Relaxed structures from a DFT study of Ti substituting for Al at the Σ3 (112)[1-10] symmetric tilt grain boundary in CsCl-type RuAl

They can include metastable forms and reference structures, such as a clean host or a free molecule. Learned potentials proposed many of the starting structures, and made any amorphous part.

A periodic cell (Al63Ru64Ti), relaxed in r2SCAN:
128
Lattice="11.9321 0 0 0 11.9321 0 0 0 11.9321" pbc="T T T"
Ru 5.963 0.001 0.001
Ru 8.951 0 0.001
Ru 5.963 2.982 0.001
Ru 8.951 2.982 0.001
Ru 0 5.963 0.002
Ru 2.981 5.963 0.002
Ru 5.968 5.968 0
Ru 8.946 5.967 0
Ru 5.967 8.947 0
Ru 8.946 8.948 0
Ru 0 8.952 0.002
Ru 2.981 8.953 0.002
Ti 1.491 1.491 1.492
Al 4.471 1.492 1.491
Al 7.457 1.491 1.492
Al 10.443 1.491 1.493
Al 1.491 4.469 1.492
Al 4.481 4.481 1.491
Al 7.457 4.474 1.492
Al 10.431 4.482 1.493
Al 1.491 7.457 1.492
Al 4.474 7.458 1.492
Al 7.457 7.457 1.492
Al 10.439 7.457 1.492
Al 1.49 10.445 1.492
Al 4.482 10.433 1.492
Al 7.457 10.441 1.492
Al 10.432 10.434 1.493
Ru 5.962 0.001 2.983
Ru 8.95 0.001 2.983
Ru 2.996 2.995 2.999
Ru 5.962 2.982 2.983
Ru 8.95 2.982 2.983
Ru 11.918 2.995 2.998
Ru 0 5.962 2.983
Ru 2.982 5.963 2.982
Ru 5.967 5.967 2.984
Ru 8.946 5.968 2.985
Ru 5.967 8.947 2.985
Ru 8.946 8.947 2.985
Ru 0 8.952 2.983
Ru 2.981 8.952 2.983
Ru 2.995 11.92 2.997
Ru 11.919 11.92 2.999
Al 1.491 1.492 4.473
Al 4.483 1.491 4.485
Al 7.456 1.491 4.476
Al 10.431 1.491 4.484
Al 1.491 4.483 4.483
Al 4.485 4.486 4.487
Al 7.457 4.474 4.475
Al 10.428 4.486 4.486
Al 1.49 7.457 4.475
Al 4.473 7.457 4.474
Al 7.456 7.457 4.475
Al 10.441 7.457 4.474
Al 1.491 10.432 4.483
Al 4.485 10.43 4.486
Al 7.457 10.441 4.475
Al 10.428 10.429 4.485
Ru -0.001 0 5.964
Ru 2.982 0 5.965
Ru -0.001 2.983 5.964
Ru 2.982 2.983 5.965
Ru 5.967 2.984 5.969
Ru 8.946 2.984 5.969
Ru 2.983 5.968 5.969
Ru 5.967 5.969 5.969
Ru 8.945 5.969 5.969
Ru 11.93 5.968 5.968
Ru 2.983 8.946 5.968
Ru 5.968 8.946 5.969
Ru 8.946 8.946 5.969
Ru 11.93 8.947 5.968
Ru 5.967 11.931 5.969
Ru 8.946 11.931 5.969
Al 1.491 1.491 7.458
Al 4.474 1.491 7.458
Al 7.457 1.491 7.458
Al 10.44 1.491 7.458
Al 1.49 4.475 7.458
Al 4.473 4.475 7.458
Al 7.457 4.476 7.458
Al 10.44 4.475 7.458
Al 1.491 7.457 7.458
Al 4.474 7.458 7.459
Al 7.457 7.457 7.458
Al 10.439 7.457 7.458
Al 1.491 10.44 7.458
Al 4.473 10.44 7.458
Al 7.457 10.439 7.458
Al 10.44 10.44 7.458
Ru 5.967 2.984 8.947
Ru 8.946 2.984 8.947
Ru 2.983 5.968 8.948
Ru 5.968 5.969 8.948
Ru 8.946 5.969 8.947
Ru 11.93 5.968 8.948
Ru 2.983 8.947 8.948
Ru 5.968 8.946 8.948
Ru 8.946 8.946 8.947
Ru 11.93 8.946 8.948
Ru 5.967 11.931 8.947
Ru 8.946 11.931 8.947
Ru -0.001 0 8.952
Ru 2.982 0 8.953
Ru 0 2.982 8.952
Ru 2.982 2.983 8.952
Al 1.49 1.491 10.443
Al 4.483 1.491 10.432
Al 7.457 1.491 10.44
Al 10.431 1.492 10.432
Al 1.49 4.483 10.433
Al 4.485 4.486 10.431
Al 7.457 4.474 10.441
Al 10.429 4.485 10.43
Al 1.491 7.458 10.441
Al 4.472 7.458 10.443
Al 7.457 7.458 10.441
Al 10.44 7.457 10.443
Al 1.49 10.432 10.433
Al 4.486 10.429 10.431
Al 7.457 10.441 10.441
Al 10.429 10.429 10.43
Ru 2.995 2.995 11.918
Ru 11.918 2.995 11.919
Ru 2.995 11.92 11.918
Ru 11.917 11.92 11.918

A periodic cell (Al87Ru88Ti), relaxed in r2SCAN with the first 24 atoms held:
176
Lattice="8.4373 5.1668 0 -8.4373 5.1668 0 0 0 27.0687" pbc="T T T"
Al 1.055 0.953 0
Ru -3.164 3.517 0
Ru 1.055 3.517 0
Ru 5.273 3.517 0
Al -3.164 6.119 0
Al 1.055 6.119 0
Al 5.273 6.119 0
Ru 1.055 8.684 0
Ru -5.273 5.135 1.256
Ru -1.054 5.135 1.256
Ru 3.164 5.135 1.256
Ru 7.382 5.135 1.256
Al -1.054 2.572 1.362
Al 3.164 2.572 1.362
Al -1.055 7.739 1.362
Al 3.164 7.739 1.362
Al -1.054 2.572 25.707
Al 3.164 2.572 25.707
Al -1.055 7.739 25.707
Al 3.164 7.739 25.707
Ru -5.273 5.135 25.813
Ru -1.054 5.135 25.813
Ru 3.164 5.135 25.813
Ru 7.382 5.135 25.813
Ru 1.054 1.678 2.455
Al -3.166 4.266 2.514
Al 1.054 4.266 2.514
Al 5.271 4.266 2.516
Ru -3.166 6.844 2.455
Ru 1.054 6.845 2.455
Ru 5.271 6.845 2.455
Al 1.053 9.433 2.516
Al -1.056 0.874 3.743
Ru -5.274 3.451 3.737
Ru -1.056 3.45 3.729
Ru 3.162 3.451 3.737
Al -5.277 6.04 3.745
Al -1.057 6.041 3.744
Al 3.163 6.04 3.745
Ru -1.056 8.619 3.738
Al -3.164 2.569 4.92
Al 1.052 2.569 4.919
Ru -7.384 5.159 4.929
Ru -3.167 5.16 4.926
Ru 1.055 5.159 4.926
Ru 5.274 5.159 4.929
Al -3.166 7.736 4.921
Al 1.053 7.735 4.921
Al -1.055 4.313 6.143
Ru -1.055 1.732 6.165
Al -5.273 4.32 6.17
Al 3.163 4.321 6.17
Ru -5.277 6.903 6.166
Ru -1.056 6.9 6.168
Ru 3.165 6.902 6.165
Al -1.055 9.486 6.17
Al 1.054 0.844 7.364
Ru -3.156 3.433 7.364
Ru 1.048 3.434 7.364
Ru 5.273 3.427 7.368
Al -3.17 6.013 7.353
Al 1.059 6.013 7.354
Al 5.273 6.012 7.364
Ru 1.056 8.594 7.369
Al -1.055 2.586 8.605
Al 3.149 2.602 8.605
Ru -5.269 5.174 8.603
Ru -1.055 5.163 8.575
Ru 3.158 5.175 8.604
Ru 7.382 5.167 8.604
Al -1.054 7.763 8.61
Al 3.181 7.769 8.604
Ru 1.051 1.717 9.796
Al -3.161 4.292 9.793
Al 1.051 4.293 9.794
Al 5.271 4.298 9.788
Ru -3.178 6.888 9.787
Ru 1.07 6.889 9.789
Ru 5.277 6.882 9.797
Al 1.059 9.466 9.788
Al -1.054 0.884 11.022
Ti -1.055 6.031 11.004
Al -5.285 6.067 11.018
Al 3.176 6.067 11.019
Ru -5.275 3.488 11.079
Ru -1.056 3.454 11.072
Ru 3.167 3.488 11.079
Ru -1.054 8.656 11.079
Al -3.171 2.586 12.176
Al 1.059 2.588 12.175
Al -3.165 7.755 12.179
Al 1.054 7.758 12.18
Ru -7.384 5.194 12.279
Ru -3.193 5.191 12.285
Ru 1.08 5.192 12.286
Ru 5.272 5.192 12.278
Ru -1.057 1.664 13.54
Al -1.058 4.238 13.514
Al 3.173 4.215 13.549
Ru -5.276 6.817 13.538
Ru 3.162 6.817 13.539
Al -1.057 9.397 13.543
Al -5.288 4.214 13.55
Ru -1.058 6.84 13.559
Ru -7.39 5.212 14.799
Ru -3.165 5.208 14.803
Ru 1.049 5.208 14.803
Ru 5.274 5.212 14.798
Al -3.166 2.608 14.899
Al 1.056 2.608 14.898
Al -3.16 7.774 14.901
Al 1.05 7.773 14.901
Ru -5.276 3.492 15.997
Ru -1.054 3.503 15.983
Ru 3.167 3.493 15.997
Ru -1.054 8.676 16.005
Al -1.057 0.917 16.059
Al -5.274 6.072 16.056
Al -1.057 6.082 16.063
Al 3.161 6.072 16.055
Ru 1.054 1.726 17.276
Al -3.164 4.301 17.285
Al 1.057 4.301 17.285
Al 5.273 4.304 17.286
Ru -3.167 6.893 17.279
Ru 1.054 6.893 17.279
Ru 5.271 6.892 17.276
Al 1.057 9.471 17.286
Al -1.057 2.609 18.455
Al 3.162 2.606 18.461
Ru -5.273 5.182 18.47
Ru -1.054 5.182 18.469
Ru 3.164 5.183 18.469
Ru 7.383 5.185 18.472
Al -1.057 7.774 18.461
Al 3.162 7.773 18.461
Al 1.056 0.853 19.708
Ru -3.165 3.437 19.706
Ru 1.052 3.437 19.707
Ru 5.271 3.437 19.707
Al -3.163 6.019 19.709
Al 1.055 6.019 19.709
Al 5.272 6.019 19.709
Ru 1.053 8.604 19.707
Ru -1.055 1.742 20.902
Al -5.275 4.327 20.902
Al -1.057 4.327 20.901
Al 3.161 4.327 20.901
Ru -5.273 6.909 20.904
Ru -1.055 6.909 20.904
Ru 3.164 6.909 20.904
Al -1.057 9.493 20.903
Ru -7.385 5.163 22.141
Ru -3.166 5.163 22.141
Ru 1.052 5.163 22.141
Ru 5.271 5.163 22.14
Al -3.164 2.572 22.15
Al 1.055 2.572 22.15
Al -3.164 7.739 22.151
Al 1.054 7.739 22.151
Al -1.058 0.876 23.325
Ru -5.274 3.454 23.333
Ru -1.055 3.453 23.333
Ru 3.164 3.454 23.333
Al -5.276 6.043 23.325
Al -1.058 6.043 23.325
Al 3.16 6.043 23.326
Ru -1.055 8.621 23.333
Ru 1.053 1.679 24.615
Al -3.164 4.268 24.553
Al 1.055 4.268 24.553
Al 5.273 4.268 24.553
Ru -3.166 6.846 24.615
Ru 1.052 6.846 24.615
Ru 5.272 6.846 24.615
Al 1.054 9.435 24.553

A periodic cell (Al87Ru88Ti), relaxed in r2SCAN with the first 24 atoms held:
176
Lattice="8.4373 5.1668 0 -8.4373 5.1668 0 0 0 27.0687" pbc="T T T"
Al 1.055 0.953 0
Ru -3.164 3.517 0
Ru 1.055 3.517 0
Ru 5.273 3.517 0
Al -3.164 6.119 0
Al 1.055 6.119 0
Al 5.273 6.119 0
Ru 1.055 8.684 0
Ru -5.273 5.135 1.256
Ru -1.054 5.135 1.256
Ru 3.164 5.135 1.256
Ru 7.382 5.135 1.256
Al -1.054 2.572 1.362
Al 3.164 2.572 1.362
Al -1.055 7.739 1.362
Al 3.164 7.739 1.362
Al -1.054 2.572 25.707
Al 3.164 2.572 25.707
Al -1.055 7.739 25.707
Al 3.164 7.739 25.707
Ru -5.273 5.135 25.813
Ru -1.054 5.135 25.813
Ru 3.164 5.135 25.813
Ru 7.382 5.135 25.813
Ru 1.053 1.679 2.455
Al -3.165 4.267 2.515
Al 1.053 4.267 2.516
Al 5.272 4.267 2.515
Ru -3.166 6.846 2.455
Ru 1.054 6.846 2.455
Ru 5.272 6.846 2.455
Al 1.053 9.434 2.515
Al -1.056 0.875 3.744
Ru -5.275 3.453 3.736
Ru -1.056 3.452 3.736
Ru 3.162 3.453 3.736
Al -5.275 6.042 3.744
Al -1.056 6.04 3.74
Al 3.162 6.042 3.744
Ru -1.057 8.62 3.736
Al -3.166 2.57 4.919
Al 1.054 2.57 4.918
Ru -7.383 5.161 4.928
Ru -3.165 5.161 4.928
Ru 1.054 5.162 4.928
Ru 5.272 5.162 4.928
Al -3.166 7.737 4.918
Al 1.053 7.737 4.918
Ru -1.056 1.739 6.166
Al -5.273 4.324 6.167
Al -1.055 4.322 6.167
Al 3.163 4.324 6.167
Ru -5.274 6.905 6.167
Ru -1.056 6.903 6.159
Ru 3.162 6.906 6.166
Al -1.055 9.489 6.166
Al 1.054 0.849 7.361
Ru -3.164 3.433 7.362
Ru 1.055 3.433 7.362
Ru 5.271 3.433 7.361
Al -3.165 6.015 7.361
Al 1.053 6.016 7.361
Al 5.271 6.016 7.361
Ru 1.057 8.6 7.361
Al -1.054 2.6 8.61
Al 3.164 2.599 8.612
Ru -5.274 5.175 8.6
Ru -1.055 5.173 8.598
Ru 3.163 5.176 8.6
Ru 7.382 5.177 8.595
Al -1.054 7.759 8.587
Al 3.165 7.766 8.612
Ru 1.051 1.72 9.793
Al -3.163 4.296 9.786
Al 1.054 4.296 9.786
Al 5.275 4.297 9.783
Ru -3.161 6.885 9.793
Ru 1.052 6.885 9.793
Ru 5.278 6.886 9.793
Al 1.053 9.463 9.784
Al -1.054 0.883 11.023
Al -5.268 6.079 11.012
Al -1.055 6.054 11.013
Al 3.159 6.079 11.012
Ru -1.056 8.629 11.037
Ru -5.276 3.495 11.074
Ru -1.054 3.485 11.08
Ru 3.167 3.495 11.075
Al -3.17 2.602 12.17
Al 1.06 2.603 12.171
Al -3.163 7.77 12.175
Al 1.051 7.772 12.175
Ru -7.377 5.207 12.25
Ru -3.17 5.206 12.273
Ru 1.057 5.207 12.273
Ru 5.266 5.206 12.251
Ru -1.055 1.663 13.534
Al -5.285 4.221 13.533
Al -1.058 4.244 13.533
Al 3.17 4.221 13.534
Ru -5.284 6.813 13.534
Ru 3.17 6.813 13.534
Ru -1.057 6.854 13.534
Ti -1.056 9.436 13.533
Ru -7.38 5.21 14.815
Ru -3.172 5.21 14.794
Ru 1.055 5.21 14.794
Ru 5.264 5.209 14.815
Al -3.169 2.606 14.896
Al 1.061 2.606 14.896
Al -3.162 7.774 14.891
Al 1.051 7.775 14.891
Al -1.056 0.885 16.046
Ru -5.276 3.498 15.992
Ru -1.054 3.488 15.986
Ru 3.168 3.499 15.992
Ru -1.055 8.632 16.029
Al -5.27 6.081 16.057
Al -1.057 6.056 16.055
Al 3.158 6.081 16.056
Ru 1.049 1.723 17.274
Al -3.162 4.299 17.281
Al 1.056 4.298 17.281
Al 5.277 4.299 17.284
Ru -3.163 6.888 17.274
Ru 1.051 6.888 17.273
Ru 5.276 6.889 17.273
Al 1.054 9.466 17.283
Al -1.056 2.603 18.457
Al 3.162 2.602 18.456
Ru -5.273 5.177 18.468
Ru -1.054 5.175 18.469
Ru 3.165 5.178 18.468
Ru 7.383 5.18 18.472
Al -1.056 7.762 18.48
Al 3.163 7.769 18.456
Al 1.056 0.851 19.707
Ru -3.166 3.434 19.705
Ru 1.053 3.435 19.705
Ru 5.269 3.435 19.707
Al -3.164 6.017 19.707
Al 1.055 6.017 19.707
Al 5.273 6.017 19.707
Ru 1.055 8.602 19.706
Ru -1.054 1.74 20.903
Al -5.275 4.325 20.901
Al -1.057 4.323 20.901
Al 3.161 4.325 20.901
Ru -5.273 6.907 20.902
Ru -1.055 6.904 20.909
Ru 3.164 6.907 20.902
Al -1.057 9.49 20.902
Al -3.164 2.571 22.15
Al 1.055 2.57 22.15
Ru -7.385 5.161 22.14
Ru -3.166 5.161 22.141
Ru 1.052 5.162 22.141
Ru 5.271 5.162 22.14
Al -3.165 7.737 22.15
Al 1.054 7.737 22.15
Al -1.057 0.875 23.324
Ru -5.274 3.453 23.333
Ru -1.055 3.452 23.333
Ru 3.163 3.453 23.333
Al -5.276 6.042 23.324
Al -1.058 6.04 23.328
Al 3.161 6.042 23.325
Ru -1.056 8.619 23.333
Ru 1.053 1.678 24.614
Al -3.164 4.267 24.553
Al 1.054 4.267 24.553
Al 5.273 4.267 24.553
Ru -3.166 6.845 24.615
Ru 1.053 6.845 24.615
Ru 5.272 6.845 24.614
Al 1.054 9.434 24.553

A periodic cell (Al87Ru88Ti), relaxed in r2SCAN with the first 24 atoms held:
176
Lattice="8.4373 5.1668 0 -8.4373 5.1668 0 0 0 27.0687" pbc="T T T"
Al 1.055 0.953 0
Ru -3.164 3.517 0
Ru 1.055 3.517 0
Ru 5.273 3.517 0
Al -3.164 6.119 0
Al 1.055 6.119 0
Al 5.273 6.119 0
Ru 1.055 8.684 0
Ru -5.273 5.135 1.256
Ru -1.054 5.135 1.256
Ru 3.164 5.135 1.256
Ru 7.382 5.135 1.256
Al -1.054 2.572 1.362
Al 3.164 2.572 1.362
Al -1.055 7.739 1.362
Al 3.164 7.739 1.362
Al -1.054 2.572 25.707
Al 3.164 2.572 25.707
Al -1.055 7.739 25.707
Al 3.164 7.739 25.707
Ru -5.273 5.135 25.813
Ru -1.054 5.135 25.813
Ru 3.164 5.135 25.813
Ru 7.382 5.135 25.813
Ru 1.053 1.681 2.455
Al -3.165 4.268 2.512
Al 1.053 4.269 2.515
Al 5.272 4.269 2.517
Ru -3.166 6.847 2.456
Ru 1.053 6.847 2.455
Ru 5.272 6.847 2.455
Al 1.053 9.436 2.515
Al -1.056 0.877 3.743
Ru -5.275 3.455 3.736
Ru -1.056 3.455 3.736
Ru 3.162 3.455 3.736
Al -5.276 6.044 3.742
Al -1.056 6.044 3.742
Al 3.162 6.044 3.744
Ru -1.056 8.622 3.736
Al -3.165 2.573 4.917
Al 1.052 2.573 4.92
Ru -7.383 5.163 4.929
Ru -3.165 5.164 4.922
Ru 1.054 5.164 4.928
Ru 5.273 5.165 4.929
Al -3.166 7.742 4.922
Al 1.054 7.739 4.92
Ru -1.056 1.741 6.166
Al -5.273 4.327 6.168
Al -1.056 4.327 6.167
Al 3.165 4.325 6.168
Ru -5.275 6.908 6.164
Ru -1.056 6.908 6.164
Ru 3.164 6.908 6.166
Al -1.056 9.492 6.168
Al -3.164 6.017 7.345
Al 1.056 0.854 7.363
Ru -3.163 3.436 7.359
Ru 1.052 3.439 7.361
Ru 5.274 3.435 7.372
Al 1.052 6.021 7.362
Al 5.274 6.017 7.361
Ru 1.058 8.605 7.361
Al -1.054 2.606 8.61
Al 3.158 2.605 8.6
Ru -5.264 5.187 8.602
Ru -1.064 5.187 8.602
Ru 3.162 5.178 8.6
Ru 7.385 5.178 8.601
Al -1.047 7.772 8.601
Al 3.165 7.773 8.61
Ru 1.056 1.726 9.795
Al -3.164 4.296 9.779
Al 1.04 4.306 9.778
Al 5.274 4.316 9.791
Ru -3.164 6.898 9.801
Ru 1.054 6.893 9.795
Ru 5.274 6.889 9.79
Al 1.072 9.473 9.778
Al -1.052 0.913 11.01
Al -5.283 6.067 11.023
Al -1.044 6.068 11.024
Al 3.164 6.078 11.009
Ru -5.269 3.497 11.077
Ru -1.058 3.498 11.076
Ru 3.144 3.494 11.062
Ru -1.033 8.663 11.063
Al -3.164 2.599 12.167
Al 1.041 2.593 12.175
Ti -3.164 7.775 12.173
Al 1.067 7.759 12.175
Ru -7.389 5.196 12.275
Ru -3.166 5.183 12.268
Ru 1.06 5.196 12.274
Ru 5.273 5.221 12.265
Ru -1.062 1.65 13.533
Al -5.288 4.219 13.537
Al -1.045 4.221 13.536
Al 3.165 4.221 13.539
Ru -5.298 6.827 13.544
Ru -1.036 6.829 13.545
Ru 3.167 6.815 13.533
Al -1.059 9.39 13.54
Ru -7.398 5.2 14.801
Ru -3.166 5.211 14.778
Ru 1.064 5.2 14.8
Ru 5.271 5.173 14.801
Al -3.163 2.587 14.889
Al 1.042 2.601 14.899
Al -3.164 7.756 14.931
Al 1.068 7.768 14.899
Ru -5.266 3.489 15.989
Ru -1.06 3.49 15.988
Ru 3.155 3.484 16
Ru -1.044 8.651 16
Al -1.065 0.9 16.052
Al -5.277 6.062 16.061
Al -1.054 6.063 16.061
Al 3.172 6.066 16.051
Ru 1.05 1.713 17.274
Al -3.162 4.294 17.277
Al 1.051 4.29 17.284
Al 5.275 4.29 17.285
Ru -3.165 6.879 17.283
Ru 1.058 6.879 17.273
Ru 5.272 6.883 17.272
Al 1.062 9.457 17.285
Al -1.057 2.598 18.456
Al 3.159 2.597 18.46
Ru -5.271 5.173 18.47
Ru -1.055 5.173 18.47
Ru 3.164 5.173 18.467
Ru 7.383 5.173 18.468
Al -1.052 7.764 18.46
Al 3.164 7.764 18.456
Al 1.055 0.845 19.706
Ru -3.165 3.429 19.704
Ru 1.052 3.429 19.706
Ru 5.272 3.43 19.706
Al -3.163 6.01 19.712
Al 1.055 6.012 19.706
Al 5.274 6.012 19.706
Ru 1.054 8.596 19.706
Ru -1.055 1.735 20.902
Al -5.274 4.32 20.902
Al -1.057 4.32 20.902
Al 3.161 4.32 20.9
Ru -5.274 6.902 20.903
Ru -1.054 6.903 20.903
Ru 3.164 6.902 20.901
Al -1.056 9.487 20.901
Al -3.164 2.567 22.149
Ru -7.384 5.158 22.14
Ru -3.166 5.158 22.141
Ru 1.053 5.158 22.14
Ru 5.271 5.158 22.139
Al 1.054 2.567 22.15
Al -3.164 7.734 22.151
Al 1.055 7.734 22.15
Al -1.058 0.873 23.324
Ru -1.055 3.45 23.333
Ru -5.274 3.45 23.333
Ru 3.163 3.45 23.332
Al -5.276 6.04 23.325
Al -1.058 6.04 23.325
Al 3.161 6.04 23.324
Ru -1.055 8.617 23.333
Ru 1.053 1.676 24.614
Al -3.164 4.265 24.553
Al 1.054 4.265 24.552
Al 5.273 4.266 24.552
Ru -3.166 6.844 24.615
Ru 1.053 6.843 24.614
Ru 5.272 6.843 24.614
Al 1.054 9.432 24.552

A slab (Al87Ru88Ti, net moment 9 μB), relaxed in r2SCAN with the first 24 atoms held:
176
Lattice="8.4373 5.1668 0 -8.4373 5.1668 0 0 0 38.54" pbc="T T F"
Al -1.054 2.571 17.3
Al 3.165 2.571 17.3
Al -1.054 7.738 17.3
Al 3.165 7.738 17.3
Ru -5.272 5.135 17.399
Ru -1.054 5.135 17.399
Ru 3.165 5.136 17.399
Ru 7.383 5.135 17.399
Al 1.055 0.956 18.665
Ru -3.163 3.521 18.657
Ru 1.055 3.522 18.657
Ru 5.274 3.521 18.657
Al -3.163 6.123 18.665
Al 1.055 6.123 18.665
Al 5.274 6.123 18.665
Ru 1.055 8.688 18.657
Ru -5.272 5.139 19.915
Ru -1.054 5.139 19.915
Ru 3.165 5.139 19.915
Ru 7.383 5.139 19.915
Al -1.054 2.576 20.02
Al 3.165 2.576 20.02
Al -1.054 7.743 20.02
Al 3.165 7.743 20.02
Al -3.165 2.478 6.499
Al 1.054 2.478 6.499
Ru -7.38 5.083 6.529
Ru -3.161 5.083 6.528
Ru 1.058 5.083 6.529
Ru 5.276 5.083 6.529
Al -3.165 7.644 6.499
Al 1.054 7.644 6.499
Ru -5.274 3.549 7.521
Ru -1.055 3.549 7.521
Ru 3.164 3.549 7.521
Ru -1.055 8.716 7.521
Al -1.052 0.949 7.648
Al -5.271 6.116 7.648
Al -1.052 6.115 7.648
Al 3.166 6.116 7.648
Ru 1.057 1.722 8.864
Al -3.163 4.295 8.9
Al 1.056 4.295 8.901
Al 5.274 4.295 8.901
Ru -3.162 6.889 8.864
Ru 1.056 6.889 8.864
Ru 5.275 6.889 8.864
Al 1.056 9.462 8.901
Al -1.053 2.616 10.022
Al 3.166 2.616 10.022
Al -1.053 7.783 10.022
Al 3.166 7.783 10.022
Ru -5.272 5.186 10.065
Ru -1.054 5.186 10.065
Ru 3.165 5.186 10.065
Ru 7.384 5.186 10.065
Al 1.056 0.853 11.297
Ru -3.163 3.433 11.286
Ru 1.055 3.433 11.286
Ru 5.274 3.433 11.286
Al -3.163 6.019 11.297
Al 1.056 6.019 11.297
Al 5.275 6.019 11.297
Ru 1.055 8.6 11.286
Ru -1.053 1.73 12.478
Al -5.273 4.315 12.492
Al -1.054 4.315 12.492
Al 3.164 4.315 12.492
Ru -5.272 6.897 12.478
Ru -1.054 6.897 12.478
Ru 3.165 6.897 12.478
Al -1.054 9.482 12.492
Al -3.163 2.567 13.734
Al 1.056 2.567 13.734
Ru -7.383 5.157 13.729
Ru -3.164 5.157 13.729
Ru 1.054 5.157 13.728
Ru 5.273 5.157 13.728
Al -3.163 7.733 13.734
Al 1.056 7.733 13.734
Al -1.056 0.875 14.908
Ru -5.273 3.45 14.921
Ru -1.054 3.45 14.921
Ru 3.164 3.45 14.921
Al -5.275 6.042 14.908
Al -1.056 6.042 14.908
Al 3.162 6.042 14.908
Ru -1.054 8.617 14.921
Al -3.164 4.267 16.141
Al 1.055 4.267 16.141
Al 5.273 4.267 16.141
Al 1.054 9.434 16.141
Ru 1.054 1.681 16.205
Ru -3.165 6.847 16.205
Ru 1.054 6.848 16.205
Ru 5.272 6.847 16.204
Ru 1.054 1.69 21.119
Ru -3.165 6.855 21.119
Ru 1.054 6.856 21.119
Ru 5.272 6.856 21.119
Al -3.165 4.276 21.176
Al 1.055 4.276 21.176
Al 5.273 4.276 21.176
Al 1.055 9.443 21.177
Al -1.056 0.877 22.401
Ru -5.273 3.457 22.395
Ru -1.055 3.456 22.393
Ru 3.164 3.457 22.395
Al -5.275 6.044 22.401
Al -1.056 6.044 22.401
Al 3.163 6.043 22.401
Ru -1.055 8.624 22.395
Al -3.164 2.582 23.594
Al 1.056 2.583 23.593
Ru -7.383 5.171 23.594
Ru -3.164 5.17 23.593
Ru 1.054 5.17 23.593
Ru 5.273 5.17 23.594
Al -3.163 7.749 23.593
Al 1.055 7.749 23.593
Ru -1.053 1.735 24.825
Al -5.273 4.316 24.826
Al -1.054 4.317 24.816
Al 3.164 4.317 24.825
Ru -5.271 6.901 24.825
Ru -1.054 6.899 24.826
Ru 3.164 6.9 24.824
Al -1.054 9.485 24.823
Al 1.058 0.859 26.032
Al -3.163 6.025 26.027
Al 1.057 6.025 26.027
Al 5.273 6.027 26.031
Ru -3.157 3.444 26.052
Ru 1.051 3.444 26.052
Ru 5.276 3.44 26.051
Ru 1.055 8.607 26.051
Al 3.157 2.593 27.249
Ru 7.384 5.168 27.25
Al 3.175 7.759 27.248
Al -1.053 2.587 27.255
Ru -5.268 5.168 27.256
Ru -1.053 5.16 27.253
Ru 3.161 5.167 27.256
Al -1.053 7.75 27.252
Ru 1.056 1.744 28.468
Al -3.166 4.329 28.52
Al 1.061 4.33 28.521
Al 5.269 4.339 28.503
Ru -3.17 6.907 28.465
Ru 1.063 6.907 28.465
Ru 5.275 6.91 28.468
Al 1.063 9.506 28.503
Al -1.054 0.868 29.634
Al -5.286 6.014 29.642
Al 3.179 6.014 29.643
Ru -5.29 3.439 29.688
Ru -1.053 3.432 29.697
Ru 3.184 3.44 29.689
Ti -1.054 6.059 29.708
Ru -1.053 8.661 29.659
Al -3.191 2.658 30.895
Al 1.085 2.659 30.895
Al -3.126 7.824 30.898
Al 1.022 7.824 30.898
Ru -3.207 5.238 31.02
Ru 1.099 5.24 31.02
Ru -7.396 5.267 31.006
Ru 5.286 5.266 31.007
Ru -1.053 1.675 32.002
Ru -5.236 6.798 32.019
Ru 3.131 6.797 32.021
Al -1.055 9.411 32.038
Al -5.327 4.193 32.056
Al 3.216 4.193 32.058
Al -1.054 4.256 32.051
Ru -1.051 6.857 32.074
